Relaxed point defects in MgAlScO4 (C2/m)

Each is one defect in a periodic cell, named by the atoms that it adds and removes. Nearby atoms may have rearranged, and its site needn't be the most stable one. Unless it was free, the lattice is the bulk crystal's, which may come from another functional.

Mg in place of one O atom (Al12Mg13O47Sc12, charge -1, atomic moments summing to 0.5 μB), loosely relaxed in r2SCAN:
84
Lattice="0 -9.7004 0 7.6629 -4.8502 5.6528 -1.1921 0 11.2307" pbc="T T T"
O 0.812 -8.232 0.845
O 0.814 -1.463 0.848
O 0.784 -4.85 1.069
Mg 1.027 -6.627 2.098
Mg 1.024 -3.076 2.096
O 2.973 -3.201 2.194
Mg 0.866 -9.697 2.451
O 4.636 -4.851 3.498
O 4.599 -11.264 3.59
O 4.6 -8.134 3.591
O 0.58 -6.363 4.071
O 0.582 -3.336 4.07
Sc 3.052 -9.695 4.19
Sc 3.485 -6.487 4.274
Sc 3.484 -3.211 4.275
Al 0.68 -8.086 4.819
Al 0.671 -1.615 4.823
Al 0.615 -4.85 4.977
O 2.441 -4.852 5.26
O 2.454 -11.448 5.389
O 2.459 -7.956 5.395
O 4.639 -6.435 6.218
O 4.638 -3.264 6.212
Al 6.453 -12.967 6.433
O 4.667 -9.699 6.358
Al 6.454 -6.431 6.436
Al 6.484 -9.701 6.515
O 0.062 -8.014 6.643
O 0.059 -1.685 6.648
O 0.017 -4.847 6.683
Sc 3.551 -11.32 7.092
Sc 3.552 -8.076 7.094
Sc 3.499 -4.849 7.111
O 6.575 -11.381 7.339
O 6.576 -8.02 7.339
O 6.48 -4.847 7.385
Mg 0.463 -9.699 7.559
Mg 0.484 -6.448 7.644
Mg 0.486 -3.25 7.647
O 2.392 -9.701 7.878
O 2.378 -6.45 7.891
O 2.379 -3.251 7.891
O 4.194 -11.371 9.116
O 4.194 -8.028 9.119
O 4.081 -4.851 9.132
Mg 6.149 -11.349 9.301
Mg 6.148 -8.057 9.301
Mg 5.969 -4.856 9.311
O -0.064 -6.4 9.535
O -0.068 -3.299 9.536
O -0.083 -9.7 9.554
Sc 3.228 -9.7 9.767
Sc 2.988 -6.472 9.87
Sc 2.992 -3.227 9.869
O 6.306 -12.975 10.33
O 6.217 -9.702 10.342
Al -0.093 -7.993 10.311
O 6.303 -6.436 10.336
Al -0.092 -1.706 10.313
Al 0.009 -4.85 10.54
O 1.808 -11.243 10.619
O 1.808 -8.158 10.617
O 1.83 -4.849 10.728
Mg 1.033 -9.698 11.591
O 3.935 -9.701 11.776
O 3.973 -6.421 11.781
O 3.974 -3.274 11.781
Al 5.823 -12.945 12.055
Al 5.758 -9.701 12.061
Al 5.821 -6.455 12.059
Sc 2.797 -4.85 12.716
Sc 3.088 -11.367 12.836
Sc 3.094 -8.034 12.838
O 5.632 -11.315 12.965
O 5.626 -8.088 12.967
O 5.822 -4.849 12.952
O 1.789 -9.696 13.278
O 1.783 -6.501 13.421
Mg 5.342 -11.255 14.94
Mg 5.344 -8.147 14.944
Mg 5.375 -4.85 14.873
O 5.675 -12.902 15.891
O 5.676 -6.499 15.894
O 5.727 -9.703 16.013

Mg in place of one O atom (Al12Mg13O47Sc12, charge -3, atomic moments summing to 0.6 μB), loosely relaxed in r2SCAN:
84
Lattice="0 -9.7004 0 7.6629 -4.8502 5.6528 -1.1921 0 11.2307" pbc="T T T"
O 0.755 -8.162 0.911
O 0.856 -1.431 0.888
O 0.793 -4.82 1.03
Mg 1.122 -6.549 2.03
Mg 1.187 -3.11 2.002
Mg 0.805 -9.555 2.346
O 4.629 -8.109 3.529
O 4.71 -5.088 3.634
O 4.709 -11.099 3.677
O 0.598 -3.25 3.932
Sc 3.239 -9.679 4.022
O 0.689 -6.394 4.03
Sc 3.341 -6.534 4.141
Sc 3.862 -3.243 4.184
O 0.54 -9.749 4.269
Al 0.633 -8.047 4.911
Al 0.68 -4.8 4.869
Al 0.677 -1.705 4.907
O 2.467 -11.412 5.19
O 2.473 -4.803 5.158
O 2.396 -8.074 5.346
O 4.6 -6.451 6.244
O 4.65 -3.246 6.271
O 4.686 -9.689 6.382
Al 6.4 -6.415 6.414
Al 6.452 -12.938 6.482
Al 6.498 -9.687 6.472
O 0.106 -4.823 6.584
O 0.113 -1.691 6.623
O 0.052 -8.052 6.678
Sc 3.479 -11.301 7.002
Sc 3.512 -8.088 7.046
Sc 3.442 -4.858 7.05
O 6.598 -7.999 7.281
O 6.595 -11.332 7.354
O 6.488 -4.854 7.431
Mg 0.426 -9.721 7.579
Mg 0.405 -6.435 7.639
Mg 0.421 -3.263 7.656
O 2.344 -9.711 7.823
O 2.318 -6.459 7.838
O 2.333 -3.235 7.798
O 4.162 -11.349 9.023
O 4.156 -8.053 9.066
O 4.087 -4.862 9.059
Mg 6.111 -8.076 9.194
Mg 6.086 -11.319 9.26
Mg 5.973 -4.852 9.395
O -0.134 -9.691 9.475
O -0.034 -6.488 9.576
O -0.054 -3.265 9.554
Sc 3.169 -9.715 9.747
Sc 2.936 -3.234 9.804
Sc 2.964 -6.462 9.85
O 6.378 -12.885 10.327
O 6.329 -9.68 10.257
O 6.33 -6.535 10.292
Al -0.072 -1.63 10.338
Al -0.032 -8.105 10.409
O 1.787 -11.231 10.535
Al 0.036 -4.861 10.517
O 1.844 -4.848 10.64
O 1.803 -8.267 10.714
O 4.076 -3.262 11.495
O 4.016 -9.679 11.687
O 4.033 -6.458 11.655
Mg 1.42 -9.965 12.019
Al 5.811 -9.65 11.974
Al 5.825 -6.532 11.992
Al 5.802 -12.939 12.098
Sc 3.003 -7.96 12.8
O 5.814 -4.952 12.846
Sc 3.164 -4.769 12.785
Sc 3.406 -11.512 12.902
O 5.78 -11.205 12.901
O 5.771 -8.094 12.956
O 1.836 -6.275 13.308
O 1.919 -3.247 13.417
Mg 5.407 -4.794 14.817
Mg 5.433 -11.348 14.913
Mg 5.353 -8.131 14.933
O 5.708 -6.478 15.915
O 5.666 -12.944 15.979
O 5.769 -9.722 15.968

Sc in place of one O atom (Al12Mg12O47Sc13, charge +1, atomic moments summing to 1.2 μB), loosely relaxed in r2SCAN:
84
Lattice="0 -9.7004 0 7.6629 -4.8502 5.6528 -1.1921 0 11.2307" pbc="T T T"
O 0.842 -8.186 0.935
O 0.855 -1.508 0.934
O 0.786 -4.848 1.034
Mg 1.002 -6.517 2.052
Mg 1.003 -3.179 2.052
O 2.952 -6.533 2.244
O 2.952 -3.168 2.246
Sc 0.906 -9.697 2.456
O 4.649 -4.851 3.491
O 4.685 -11.316 3.575
O 4.684 -8.083 3.576
O 0.556 -6.417 4.022
O 0.558 -3.281 4.022
Sc 3.451 -9.699 4.274
Sc 3.537 -6.458 4.273
Sc 3.538 -3.242 4.276
Al 0.608 -8.106 4.872
Al 0.608 -4.849 4.907
Al 0.607 -1.595 4.874
O 2.448 -11.388 5.231
O 2.447 -8.012 5.23
O 2.431 -4.85 5.199
O 4.569 -6.451 6.205
O 4.575 -3.25 6.204
O 4.59 -9.697 6.269
Al 6.376 -12.949 6.436
Al 6.367 -6.451 6.436
Al 6.422 -9.699 6.472
O 0.085 -8.05 6.646
O 0.025 -4.846 6.621
O 0.082 -1.652 6.648
Sc 3.45 -11.324 7.08
Sc 3.442 -8.075 7.081
Sc 3.447 -4.85 7.116
O 6.534 -11.357 7.313
O 6.536 -8.04 7.313
O 6.427 -4.851 7.349
Mg 0.429 -6.444 7.632
Mg 0.437 -3.253 7.633
Mg 0.407 -9.701 7.658
O 2.355 -9.702 7.876
O 2.331 -6.454 7.87
O 2.336 -3.243 7.871
O 4.169 -11.376 9.066
O 4.165 -8.022 9.067
O 4.067 -4.851 9.111
Mg 6.117 -11.352 9.282
Mg 6.114 -8.05 9.281
Mg 5.965 -4.852 9.336
O -0.063 -6.417 9.542
O -0.067 -3.282 9.539
O -0.039 -9.701 9.665
Sc 3.271 -9.7 9.752
Sc 2.987 -6.464 9.857
Sc 2.993 -3.234 9.858
O 6.194 -9.7 10.304
O 6.26 -12.948 10.361
Al -0.074 -7.984 10.386
O 6.26 -6.457 10.362
Al -0.075 -1.717 10.386
Al 0.008 -4.849 10.516
O 1.843 -11.27 10.672
O 1.841 -8.133 10.677
O 1.831 -4.847 10.723
Mg 1.166 -9.704 11.601
O 3.933 -9.702 11.781
O 3.96 -6.389 11.818
O 3.962 -3.305 11.821
Al 5.772 -9.7 12.035
Al 5.811 -12.961 12.082
Al 5.809 -6.44 12.081
Sc 2.739 -4.85 12.711
Sc 3.13 -11.392 12.826
Sc 3.135 -8.009 12.825
O 5.662 -11.317 12.952
O 5.649 -8.084 12.95
O 5.868 -4.85 13.005
O 1.816 -9.699 13.386
Mg 5.421 -11.279 14.935
Mg 5.421 -8.122 14.935
Mg 5.385 -4.851 14.913
O 5.698 -12.913 15.941
O 5.697 -6.489 15.946
O 5.724 -9.701 15.991

Sc in place of one O atom (Al12Mg12O47Sc13, charge +3), loosely relaxed in r2SCAN:
84
Lattice="0 -9.7004 0 7.6629 -4.8502 5.6528 -1.1921 0 11.2307" pbc="T T T"
O 0.909 -8.208 0.995
O 0.758 -4.848 1.029
O 0.912 -1.486 0.995
Mg 1.023 -6.488 2.033
Mg 1.023 -3.207 2.033
O 2.945 -9.701 2.244
O 2.972 -6.523 2.222
O 2.973 -3.177 2.222
Sc 0.889 -9.699 2.333
O 4.646 -4.85 3.502
O 4.715 -11.332 3.572
O 4.714 -8.069 3.572
O 0.573 -6.475 4.002
O 0.573 -3.226 4.002
Sc 3.51 -6.451 4.244
Sc 3.511 -3.249 4.246
Sc 3.656 -9.701 4.329
Al 0.601 -8.097 4.948
Al 0.577 -4.85 4.879
Al 0.601 -1.604 4.948
O 2.436 -11.286 5.149
O 2.435 -8.117 5.146
O 2.396 -4.851 5.151
O 4.511 -6.441 6.203
O 4.513 -3.26 6.201
O 4.597 -9.699 6.257
Al 6.284 -12.938 6.437
Al 6.281 -6.461 6.438
Al 6.437 -9.699 6.473
O 0.023 -4.849 6.606
O 0.088 -8.064 6.677
O 0.088 -1.634 6.677
Sc 3.399 -11.332 7.087
Sc 3.399 -8.068 7.087
Sc 3.345 -4.85 7.093
O 6.537 -11.377 7.31
O 6.537 -8.022 7.31
O 6.452 -4.85 7.39
Mg 0.378 -6.439 7.649
Mg 0.378 -3.259 7.649
Mg 0.407 -9.7 7.713
O 2.284 -6.478 7.848
O 2.285 -3.222 7.848
O 2.357 -9.701 7.887
O 4.166 -11.394 9.046
O 4.165 -8.006 9.048
O 4.002 -4.85 9.075
Mg 6.107 -11.367 9.27
Mg 6.107 -8.035 9.27
Mg 5.859 -4.852 9.341
O -0.062 -6.433 9.57
O -0.063 -3.265 9.57
O -0.018 -9.699 9.7
Sc 3.309 -9.701 9.734
Sc 2.937 -6.462 9.842
Sc 2.938 -3.238 9.842
O 6.332 -12.985 10.34
O 6.215 -9.701 10.285
O 6.332 -6.419 10.341
Al -0.057 -7.999 10.422
Al -0.058 -1.698 10.422
Al 0 -4.849 10.517
O 1.865 -11.282 10.693
O 1.865 -8.117 10.694
O 1.82 -4.849 10.738
Mg 1.298 -9.698 11.601
O 3.91 -9.699 11.797
O 3.989 -6.39 11.776
O 3.988 -3.308 11.776
Al 5.773 -9.701 12.031
Al 5.822 -12.974 12.077
Al 5.822 -6.426 12.077
Sc 2.785 -4.85 12.697
Sc 3.166 -11.43 12.814
Sc 3.166 -7.969 12.813
O 5.672 -11.324 12.94
O 5.671 -8.077 12.94
O 5.857 -4.85 13.018
Mg 5.454 -11.302 14.942
Mg 5.454 -8.098 14.943
Mg 5.384 -4.85 14.937
O 5.715 -12.925 15.996
O 5.707 -9.7 15.98
O 5.714 -6.475 15.999

Sc in place of one O atom (Al12Mg12O47Sc13, charge +5), loosely relaxed in r2SCAN:
84
Lattice="0 -9.7004 0 7.6629 -4.8502 5.6528 -1.1921 0 11.2307" pbc="T T T"
O 1.15 -8.275 1.003
O 0.824 -4.851 1.017
O 1.147 -1.423 1.006
Mg 1.068 -6.528 2.01
Mg 1.065 -3.173 2.01
Mg 0.548 -9.698 2.12
O 4.702 -11.259 3.521
O 4.704 -8.141 3.522
O 0.645 -9.701 3.986
O 0.565 -6.409 3.998
O 0.565 -3.293 3.999
Sc 3.569 -6.47 4.22
Sc 3.569 -3.232 4.218
Sc 3.774 -9.7 4.525
Al 0.64 -8.085 4.896
Al 0.802 -4.851 4.867
Al 0.64 -1.616 4.896
O 2.469 -11.295 5.106
O 2.468 -8.107 5.105
O 2.528 -4.851 5.131
O 4.48 -6.507 6.152
O 4.48 -3.192 6.151
O 4.642 -9.701 6.331
Al 6.201 -12.906 6.407
Al 6.202 -6.496 6.407
Al 6.51 -9.702 6.5
O -0.006 -4.85 6.471
O 0.165 -8.059 6.652
O 0.164 -1.641 6.652
Sc 3.307 -11.357 7.089
Sc 3.307 -8.043 7.087
Sc 3.456 -4.851 7.072
O 6.625 -11.411 7.302
O 6.624 -7.993 7.3
O 6.362 -4.851 7.27
Mg 0.408 -6.419 7.613
Mg 0.408 -3.281 7.613
Mg 0.449 -9.7 7.734
O 2.298 -6.404 7.819
O 2.298 -3.297 7.819
O 2.4 -9.7 7.936
O 4.193 -11.469 8.952
O 4.196 -7.932 8.951
O 4.098 -4.85 9.031
Mg 6.122 -11.362 9.265
Mg 6.124 -8.042 9.262
Mg 5.96 -4.852 9.341
O -0.076 -6.428 9.528
O -0.075 -3.276 9.529
Sc 3.549 -9.7 9.696
O 0.049 -9.703 9.756
Sc 3.009 -6.423 9.778
Sc 3.008 -3.277 9.78
O 6.385 -12.96 10.325
O 5.706 -9.702 10.289
O 6.385 -6.446 10.325
Al -0.044 -7.972 10.422
Al -0.044 -1.732 10.425
Al 0.027 -4.853 10.491
O 1.943 -11.347 10.615
O 1.946 -8.06 10.604
O 1.849 -4.853 10.682
Sc 1.445 -9.699 11.579
O 4.087 -6.28 11.732
O 4.087 -3.422 11.731
Al 5.915 -13.008 12.049
O 3.503 -9.701 12.036
Al 5.807 -9.702 12.04
Al 5.915 -6.394 12.05
Sc 2.75 -4.849 12.639
Sc 3.355 -11.622 12.769
Sc 3.356 -7.784 12.771
O 5.642 -11.32 12.894
O 5.641 -8.084 12.895
O 5.985 -4.85 13.047
O 1.842 -6.541 13.419
O 1.839 -3.162 13.419
O 3.506 -4.852 14.684
Mg 5.465 -11.288 14.941
Mg 5.467 -8.117 14.943
Mg 5.425 -4.852 14.945
O 5.748 -12.914 16.025
O 5.705 -9.704 15.997
O 5.749 -6.491 16.026

Sc in place of one O atom (Al12Mg12O47Sc13, charge -1), loosely relaxed in r2SCAN:
84
Lattice="0 -9.7004 0 7.6629 -4.8502 5.6528 -1.1921 0 11.2307" pbc="T T T"
O 0.664 -1.673 0.745
O 0.708 -8.08 0.863
O 0.758 -4.854 0.985
Mg 0.811 -9.789 1.811
Mg 0.957 -6.581 2.101
O 2.869 -3.245 2.137
Mg 0.943 -3.076 2.09
O 2.912 -6.567 2.273
O 4.614 -4.838 3.444
O 4.55 -8.327 3.514
Sc 2.283 -9.326 3.811
O 0.487 -6.356 4.04
O 0.759 -3.259 4.098
Sc 3.374 -3.237 4.164
Sc 3.631 -6.489 4.28
Sc 4.508 -10.122 4.628
Al 0.578 -1.467 4.729
Al 0.458 -8.008 4.949
Al 0.64 -4.824 4.939
O 2.669 -11.123 5.097
O 2.502 -4.889 5.206
O 2.379 -7.817 5.283
O 4.582 -3.104 6.119
O 4.601 -6.533 6.203
Al 6.422 -12.9 6.343
Al 6.421 -6.503 6.334
O 4.683 -9.681 6.586
Al 6.534 -9.703 6.59
O 0.083 -4.835 6.633
O 0.112 -1.7 6.564
O 0.005 -7.954 6.713
Sc 3.353 -11.309 7.128
Sc 3.37 -8.052 7.094
Sc 3.588 -4.827 7.069
O 6.374 -4.841 7.172
O 6.542 -11.36 7.362
O 6.557 -8.048 7.371
Mg 0.34 -9.699 7.488
Mg 0.426 -3.251 7.633
Mg 0.48 -6.389 7.666
O 2.263 -9.683 7.817
O 2.386 -6.381 7.885
O 2.361 -3.276 7.856
O 4.105 -11.288 9.075
O 4.082 -8.084 9.082
O 4.209 -4.836 9.058
Mg 6.176 -4.813 9.212
Mg 6.05 -11.254 9.288
Mg 6.007 -8.029 9.259
O -0.011 -9.74 9.503
O -0.134 -3.331 9.55
O -0.082 -6.416 9.573
Sc 2.929 -9.689 9.809
Sc 3.103 -6.45 9.849
Sc 3.125 -3.249 9.843
O 6.2 -12.893 10.328
O 6.278 -9.605 10.3
O 6.238 -6.434 10.295
Al 0.044 -1.662 10.335
Al 0.024 -8.112 10.405
Al 0.121 -4.863 10.516
O 1.855 -11.407 10.595
O 1.846 -8.034 10.643
O 1.9 -4.857 10.69
O 3.936 -9.709 11.706
O 3.952 -6.454 11.817
O 3.943 -3.291 11.808
Al 5.768 -9.675 11.998
Al 5.809 -6.476 12.026
Al 5.761 -12.908 12.061
Sc 2.824 -11.348 12.618
Sc 2.845 -8.136 12.646
Sc 2.774 -4.88 12.7
O 5.746 -11.258 12.87
O 5.736 -8.092 12.921
O 5.847 -4.861 12.904
O 1.646 -9.742 13.074
O 3.603 -11.565 14.539
Mg 5.566 -11.392 14.79
Mg 5.385 -8.154 14.85
Mg 5.366 -4.861 14.819
O 5.718 -12.975 15.838
O 5.551 -6.505 15.786
O 5.468 -9.78 15.99

Sc in place of one O atom (Al12Mg12O47Sc13, charge -3), loosely relaxed in r2SCAN:
84
Lattice="0 -9.7004 0 7.6629 -4.8502 5.6528 -1.1921 0 11.2307" pbc="T T T"
O 0.777 -8.104 0.827
O 0.712 -4.86 0.891
O 0.758 -1.634 0.888
Mg 0.917 -9.698 1.952
Mg 0.946 -6.619 2.094
O 2.832 -6.288 2.092
Mg 0.991 -3.181 2.051
O 2.923 -3.241 2.2
O 4.665 -4.85 3.473
O 0.51 -6.314 4.019
O 0.493 -3.334 3.999
Sc 3.395 -6.583 4.146
Sc 2.213 -9.667 4.164
Sc 4.381 -9.572 4.222
Sc 3.557 -3.268 4.215
Al 0.51 -7.985 4.84
Al 0.498 -1.672 4.839
Al 0.622 -4.829 4.948
O 2.447 -4.838 5.197
O 2.386 -1.831 5.235
O 2.317 -7.849 5.452
O 4.637 -6.513 6.178
O 4.63 -3.218 6.168
Al 6.456 -12.943 6.357
O 4.661 -9.716 6.366
Al 6.482 -9.708 6.446
Al 6.46 -6.485 6.372
O 0.099 -4.89 6.643
O 0.041 -1.708 6.629
O -0.021 -7.956 6.67
Sc 3.416 -11.321 7.038
Sc 3.552 -4.875 7.046
Sc 3.468 -8.079 7.083
O 6.47 -4.855 7.233
O 6.543 -11.356 7.308
O 6.532 -8.079 7.32
Mg 0.383 -9.69 7.469
Mg 0.432 -3.283 7.637
Mg 0.535 -6.436 7.659
O 2.308 -9.708 7.786
O 2.423 -6.419 7.922
O 2.367 -3.284 7.85
O 4.12 -11.292 9.042
O 4.244 -4.836 9.047
O 4.139 -8.128 9.083
Mg 6.05 -11.28 9.253
Mg 6.07 -8.117 9.261
Mg 6.215 -4.842 9.251
O 0.05 -9.708 9.488
O -0.093 -6.384 9.55
O -0.044 -3.304 9.582
Sc 2.949 -9.694 9.826
Sc 3.122 -3.24 9.808
Sc 3.196 -6.476 9.88
O 6.232 -12.893 10.308
O 6.212 -9.699 10.347
O 6.19 -6.497 10.319
Al 0.044 -8.087 10.362
Al 0.067 -1.611 10.422
Al 0.216 -4.857 10.496
O 1.883 -11.377 10.637
O 1.85 -8.013 10.601
O 1.969 -4.86 10.667
O 3.891 -9.65 11.732
O 3.96 -6.493 11.843
O 3.982 -3.27 11.754
Al 5.785 -12.91 12.045
Al 5.702 -9.69 12.027
Al 5.772 -6.513 12.063
Sc 2.951 -11.331 12.692
Sc 2.898 -4.855 12.731
Sc 2.598 -8.081 12.783
O 5.647 -11.278 12.899
O 5.865 -8.134 12.918
O 5.824 -4.86 12.908
O 1.759 -9.89 13.368
O 3.702 -7.754 14.556
O 3.572 -11.48 14.695
Mg 5.566 -8.032 14.835
Mg 5.388 -4.873 14.837
Mg 5.502 -11.33 14.851
O 5.738 -12.964 15.84
O 5.401 -9.67 15.874
O 5.782 -6.435 15.875

Sc in place of one O atom (Al12Mg12O47Sc13, charge +2, atomic moments summing to 0.6 μB), loosely relaxed in r2SCAN:
84
Lattice="0 -9.7004 0 7.6629 -4.8502 5.6528 -1.1921 0 11.2307" pbc="T T T"
O 0.853 -8.192 0.951
O 0.782 -4.849 1.033
O 0.873 -1.5 0.951
Mg 1.008 -6.513 2.057
Mg 1.008 -3.183 2.056
O 2.952 -9.697 2.239
O 2.962 -6.531 2.244
O 2.962 -3.171 2.246
Sc 0.893 -9.699 2.418
O 4.646 -4.852 3.494
O 4.71 -11.319 3.576
O 4.711 -8.079 3.579
O 0.551 -6.41 4.024
O 0.554 -3.286 4.023
Sc 3.619 -9.698 4.334
Sc 3.524 -6.454 4.268
Sc 3.527 -3.247 4.27
Al 0.595 -8.091 4.87
Al 0.592 -4.848 4.918
Al 0.597 -1.61 4.872
O 2.457 -11.312 5.173
O 2.453 -8.09 5.168
O 2.42 -4.85 5.189
O 4.555 -6.447 6.212
O 4.561 -3.256 6.208
O 4.603 -9.696 6.251
Al 6.361 -12.942 6.437
Al 6.348 -6.459 6.438
Al 6.446 -9.699 6.478
O 0.094 -8.055 6.638
O 0.009 -4.844 6.627
O 0.09 -1.648 6.64
Sc 3.423 -11.334 7.084
Sc 3.408 -8.064 7.084
Sc 3.405 -4.85 7.101
O 6.536 -11.359 7.317
O 6.542 -8.037 7.317
O 6.451 -4.853 7.384
Mg 0.405 -6.446 7.629
Mg 0.421 -3.25 7.632
Mg 0.41 -9.702 7.663
O 2.364 -9.703 7.883
O 2.31 -6.466 7.856
O 2.322 -3.231 7.858
O 4.162 -11.382 9.052
O 4.157 -8.015 9.05
O 4.024 -4.852 9.093
Mg 6.11 -11.352 9.281
Mg 6.106 -8.049 9.279
Mg 5.896 -4.853 9.341
O -0.061 -6.427 9.549
O -0.065 -3.271 9.546
O -0.023 -9.701 9.669
Sc 3.291 -9.699 9.75
Sc 2.956 -6.465 9.854
Sc 2.966 -3.233 9.856
O 6.271 -12.965 10.34
O 6.158 -9.699 10.305
O 6.273 -6.44 10.341
Al -0.065 -7.996 10.396
Al -0.063 -1.704 10.396
Al 0.005 -4.849 10.513
O 1.857 -11.279 10.692
O 1.852 -8.124 10.698
O 1.824 -4.847 10.726
Mg 1.228 -9.703 11.616
O 3.888 -9.702 11.813
O 3.968 -6.379 11.801
O 3.97 -3.316 11.806
Al 5.754 -9.699 12.041
Al 5.82 -12.967 12.07
Al 5.819 -6.434 12.069
Sc 2.745 -4.85 12.703
Sc 3.15 -11.428 12.822
Sc 3.158 -7.974 12.822
O 5.663 -11.325 12.942
O 5.646 -8.075 12.941
O 5.873 -4.851 13.003
Mg 5.45 -11.29 14.932
Mg 5.452 -8.11 14.933
Mg 5.386 -4.851 14.914
O 5.704 -12.921 15.956
O 5.718 -9.701 15.987
O 5.704 -6.48 15.963

Sc in place of one O atom (Al12Mg12O47Sc13, charge +4, atomic moments summing to 0.5 μB), loosely relaxed in r2SCAN:
84
Lattice="0 -9.7004 0 7.6629 -4.8502 5.6528 -1.1921 0 11.2307" pbc="T T T"
O 1.063 -8.255 0.973
O 0.828 -4.85 1.018
O 1.064 -1.444 0.974
Mg 1.067 -6.525 2.003
Mg 1.067 -3.176 2.003
Mg 0.647 -9.7 2.174
O 4.73 -11.278 3.558
O 4.732 -8.123 3.56
O 0.608 -9.701 4.047
O 0.554 -6.413 3.994
O 0.555 -3.289 3.994
Sc 3.59 -6.463 4.235
Sc 3.591 -3.239 4.234
Sc 3.674 -9.7 4.415
Al 0.622 -8.072 4.913
Al 0.782 -4.851 4.865
Al 0.623 -1.631 4.913
O 2.455 -11.322 5.113
O 2.454 -8.081 5.113
O 2.517 -4.851 5.138
O 4.521 -6.482 6.169
O 4.521 -3.218 6.169
O 4.62 -9.7 6.26
Al 6.265 -12.927 6.411
Al 6.265 -6.475 6.411
Al 6.484 -9.701 6.474
O -0.028 -4.85 6.467
O 0.144 -8.053 6.659
O 0.144 -1.647 6.658
Sc 3.348 -11.351 7.072
Sc 3.347 -8.05 7.072
Sc 3.46 -4.851 7.086
O 6.609 -11.393 7.289
O 6.609 -8.009 7.288
O 6.42 -4.851 7.309
Mg 0.404 -6.411 7.608
Mg 0.405 -3.288 7.608
Mg 0.452 -9.701 7.714
O 2.303 -6.413 7.818
O 2.303 -3.288 7.817
O 2.408 -9.7 7.911
O 4.191 -11.47 8.955
O 4.193 -7.931 8.954
O 4.097 -4.851 9.052
Mg 6.124 -11.361 9.246
Mg 6.126 -8.043 9.245
Mg 5.976 -4.853 9.342
O -0.055 -6.431 9.53
O -0.054 -3.27 9.53
O 0.024 -9.701 9.706
Sc 3.549 -9.7 9.698
Sc 3 -6.437 9.795
Sc 2.999 -3.265 9.795
O 5.762 -9.703 10.243
O 6.36 -12.945 10.33
O 6.361 -6.46 10.33
Al -0.038 -7.992 10.403
Al -0.038 -1.709 10.404
Al 0.032 -4.851 10.494
O 1.932 -11.319 10.633
O 1.932 -8.086 10.629
O 1.854 -4.852 10.69
Sc 1.455 -9.701 11.677
O 4.052 -6.32 11.754
O 4.051 -3.382 11.753
O 3.691 -9.701 11.911
Al 5.739 -9.702 12.01
Al 5.884 -12.994 12.052
Al 5.885 -6.409 12.052
Sc 2.757 -4.852 12.654
Sc 3.32 -11.556 12.813
Sc 3.32 -7.848 12.815
O 5.644 -11.321 12.907
O 5.643 -8.084 12.908
O 5.951 -4.851 13.018
O 1.835 -6.536 13.444
O 1.834 -3.167 13.443
O 3.515 -4.852 14.693
Mg 5.485 -11.287 14.941
Mg 5.486 -8.117 14.943
Mg 5.441 -4.852 14.926
O 5.743 -12.916 15.996
O 5.739 -9.702 15.987
O 5.744 -6.487 15.997

Sc in place of one O atom (Al12Mg12O47Sc13, charge -2, atomic moments summing to 0.8 μB), loosely relaxed in r2SCAN:
84
Lattice="0 -9.7004 0 7.6629 -4.8502 5.6528 -1.1921 0 11.2307" pbc="T T T"
O 0.773 -8.095 0.852
O 0.718 -4.854 0.894
O 0.761 -1.619 0.886
Mg 0.919 -9.696 1.958
Mg 0.945 -6.575 2.068
O 2.858 -6.377 2.136
Mg 0.978 -3.167 2.051
O 2.91 -3.239 2.204
O 4.659 -4.86 3.464
O 0.517 -6.33 4.002
O 0.494 -3.347 3.992
Sc 2.208 -9.676 4.147
Sc 3.45 -6.521 4.188
Sc 3.55 -3.265 4.223
Sc 4.4 -9.644 4.268
Al 0.5 -7.981 4.841
Al 0.491 -1.697 4.831
Al 0.608 -4.842 4.942
O 2.449 -4.844 5.193
O 2.399 -1.825 5.225
O 2.364 -7.873 5.379
O 4.632 -6.498 6.165
O 4.626 -3.214 6.169
Al 6.456 -12.939 6.366
O 4.656 -9.713 6.384
Al 6.46 -6.473 6.371
Al 6.481 -9.704 6.462
O 0.092 -4.882 6.643
O 0.045 -1.71 6.623
O 0.001 -7.957 6.656
Sc 3.409 -11.327 7.049
Sc 3.461 -8.071 7.082
Sc 3.548 -4.86 7.06
O 6.469 -4.852 7.245
O 6.54 -11.349 7.31
O 6.529 -8.068 7.312
Mg 0.374 -9.692 7.476
Mg 0.43 -3.28 7.641
Mg 0.522 -6.432 7.66
O 2.303 -9.701 7.77
O 2.415 -6.422 7.907
O 2.363 -3.282 7.859
O 4.111 -11.291 9.045
O 4.233 -4.836 9.049
O 4.13 -8.126 9.075
Mg 6.045 -11.285 9.251
Mg 6.063 -8.12 9.256
Mg 6.197 -4.844 9.251
O 0.061 -9.703 9.495
O -0.092 -6.389 9.558
O -0.058 -3.303 9.584
Sc 2.933 -9.697 9.804
Sc 3.122 -3.237 9.822
Sc 3.19 -6.468 9.862
O 6.222 -12.899 10.308
O 6.221 -9.704 10.34
O 6.189 -6.497 10.312
Al 0.047 -8.087 10.386
Al 0.062 -1.61 10.419
Al 0.21 -4.854 10.492
O 1.88 -11.377 10.644
O 1.862 -8.009 10.617
O 1.963 -4.863 10.676
O 3.898 -9.653 11.721
O 3.966 -6.479 11.842
O 3.971 -3.277 11.778
Al 5.783 -12.909 12.045
Al 5.721 -9.694 12.024
Al 5.786 -6.501 12.059
Sc 2.932 -11.334 12.681
Sc 2.723 -8.07 12.702
Sc 2.856 -4.852 12.719
O 5.662 -11.28 12.898
O 5.834 -8.126 12.92
O 5.836 -4.854 12.909
O 1.801 -9.798 13.388
O 3.64 -7.825 14.593
O 3.577 -11.498 14.679
Mg 5.517 -11.345 14.845
Mg 5.546 -8.034 14.839
Mg 5.391 -4.862 14.835
O 5.741 -12.966 15.852
O 5.388 -9.683 15.884
O 5.767 -6.432 15.868
